Relaxed structures: P42/mnm IrO2(100) on Fm-3m ThN(110)

4 cells of IrO2(100) on 3 of ThN(110), with [001] along [1-1-2]; the film is strained by +0.0% and +0.0% in the plane and +0.1% along its normal. The learned potential PET-MAD placed the film on the substrate, for up to three pairs of terminations. DFT then relaxed up to 6 Å on each side of the interface, with the rest of the substrate held and the rest of the film rigid, and the same atoms of each slab alone.

The interface (24 Ir, 21 N, 48 O and 21 Th atoms), relaxed in r2SCAN+rVV10:
114
Lattice="3.649 5.1604 0 -7.298 5.1604 0 0 0 38.4" pbc="T T F"
Th -3.646 5.15 6.517
Th 0.003 5.15 6.517
Th -3.646 10.31 6.517
N 0.005 2.569 6.763
N -3.644 7.73 6.763
N 0.005 7.73 6.763
N -5.47 5.153 8.097
N -1.821 5.153 8.097
N 1.828 5.153 8.097
Th -1.82 2.569 8.207
Th -5.469 7.729 8.207
Th -1.82 7.729 8.207
N -3.645 2.581 10.093
N 0.004 2.581 10.093
Th -3.65 5.156 10.071
Th -0.001 5.156 10.071
N -3.645 7.742 10.093
Th -3.65 10.316 10.071
Th -1.825 2.58 11.831
Th 1.825 2.58 11.831
N -5.473 5.16 11.831
N -1.825 5.161 11.831
N 1.825 5.16 11.831
Th -1.825 7.741 11.831
N -3.63 2.605 13.163
N -0.007 3.146 13.168
N -3.632 7.916 13.181
Th -3.664 4.987 13.922
Th -3.759 10.097 14.029
Th 0.142 5.332 14.093
N -5.559 5.911 14.576
N -1.81 5.637 15.279
N 2.097 6.239 15.453
N -3.955 3.629 15.889
O -3.757 8.848 16.074
N 0.543 3.901 16.216
Th -1.748 3.372 16.35
Th -5.51 7.143 16.386
Th -1.817 7.522 16.799
Th 2.029 5.18 17.485
O 0.329 1.312 18.035
N -3.822 6.663 18.027
O 0.063 6.54 18.181
O -2.033 4.188 18.397
Ir -4.037 8.064 19.206
Ir -2.603 2.558 19.555
Ir -0.748 5.258 19.58
Ir -6.648 5.052 19.67
Th -3.666 5.113 20.022
Th 0.338 2.645 20.108
O 0.31 6.372 20.8
O -1.702 3.908 20.914
O -5.527 6.337 21.015
O -3.563 8.929 20.971
O -0.929 1.449 21.811
O -4.664 3.917 21.787
O -2.88 6.481 21.75
O 0.9 3.976 21.856
Ir 1.034 5.83 22.567
Ir -2.686 8.312 22.582
Ir -0.815 3.249 22.67
Ir -4.533 5.738 22.659
O -2.502 2.47 23.394
O -6.166 4.96 23.445
O -0.648 5.083 23.405
O -4.338 7.578 23.419
O -1.593 7.601 24.043
O 0.238 2.447 24.087
O -3.395 5.017 24.064
O 2.045 5.048 24.055
Ir -3.577 3.207 24.846
Ir 1.897 3.208 24.848
Ir -1.744 5.795 24.846
Ir 0.065 0.619 24.854
O -1.938 3.984 25.673
O -5.587 6.564 25.673
O -0.113 6.564 25.673
O -3.762 9.144 25.673
O -1.026 1.407 26.266
O -4.675 3.987 26.266
O 0.798 3.987 26.266
O -2.851 6.567 26.266
Ir -0.839 3.214 27.09
Ir -4.488 5.794 27.09
Ir 0.985 5.794 27.09
Ir -2.664 8.374 27.09
O -2.469 2.428 27.94
O -6.118 5.009 27.94
O -0.645 5.009 27.94
O -4.293 7.589 27.94
O 0.27 2.429 28.497
O -3.379 5.009 28.497
O 2.095 5.009 28.497
O -1.554 7.589 28.497
Ir 0.077 0.631 29.349
Ir -3.572 3.211 29.349
Ir 1.901 3.211 29.349
Ir -1.748 5.791 29.349
O -1.938 3.99 30.192
O -5.588 6.571 30.192
O -0.114 6.571 30.192
O -3.763 9.151 30.192
O -1.019 1.406 30.75
O -4.668 3.986 30.75
O 0.805 3.986 30.75
O -2.844 6.566 30.75
Ir -0.863 3.235 31.585
Ir -4.512 5.815 31.585
Ir 0.961 5.815 31.585
Ir -2.688 8.396 31.585
O -2.223 2.264 32.578
O -5.872 4.844 32.578
O -0.399 4.844 32.578
O -4.048 7.425 32.578

The strained slab of P42/mnm IrO2(100) alone (24 Ir and 48 O atoms), relaxed in r2SCAN+rVV10:
72
Lattice="3.649 5.1604 0 -7.298 5.1604 0 0 0 26.88" pbc="T T F"
O 0.776 1.633 6.925
O -2.873 4.214 6.925
O 2.601 4.214 6.925
O -1.048 6.794 6.925
Ir -3.218 2.523 7.837
Ir -6.867 5.103 7.837
Ir -1.394 5.103 7.836
Ir -5.043 7.683 7.837
O -1.532 3.265 8.638
O -5.181 5.846 8.638
O 0.292 5.845 8.638
O -3.357 8.426 8.638
O -0.608 0.676 9.283
O -4.257 3.256 9.283
O 1.217 3.256 9.283
O -2.432 5.836 9.283
Ir -0.457 2.505 10.069
Ir -4.106 5.085 10.069
Ir 1.367 5.085 10.069
Ir -2.282 7.665 10.069
O -2.09 1.724 10.907
O -5.739 4.304 10.907
O -0.265 4.304 10.907
O -3.914 6.884 10.907
O 0.654 1.719 11.491
O -2.995 4.299 11.491
O 2.479 4.299 11.491
O -1.17 6.88 11.491
Ir -3.19 2.502 12.323
Ir -6.839 5.082 12.323
Ir -1.365 5.082 12.323
Ir -5.014 7.662 12.323
O -1.553 3.279 13.145
O -5.202 5.86 13.145
O 0.271 5.86 13.145
O -3.378 8.44 13.145
O -0.642 0.702 13.738
O -4.291 3.282 13.738
O 1.183 3.282 13.738
O -2.466 5.863 13.738
Ir -0.455 2.509 14.562
Ir -4.104 5.089 14.562
Ir 1.37 5.089 14.562
Ir -2.279 7.67 14.562
O -2.084 1.724 15.411
O -5.733 4.304 15.411
O -0.26 4.304 15.411
O -3.909 6.884 15.411
O 0.655 1.724 15.968
O -2.994 4.304 15.968
O 2.479 4.304 15.968
O -1.17 6.885 15.968
Ir -3.188 2.506 16.821
Ir -6.837 5.086 16.821
Ir -1.363 5.086 16.821
Ir -5.012 7.667 16.821
O -1.554 3.286 17.664
O -5.203 5.866 17.664
O 0.271 5.866 17.664
O -3.378 8.446 17.664
O -0.634 0.701 18.222
O -4.283 3.281 18.222
O 1.19 3.281 18.222
O -2.459 5.862 18.222
Ir -0.478 2.53 19.057
Ir -4.127 5.111 19.057
Ir 1.346 5.111 19.057
Ir -2.303 7.691 19.057
O -1.839 1.56 20.05
O -5.488 4.14 20.05
O -0.014 4.14 20.05
O -3.663 6.72 20.05
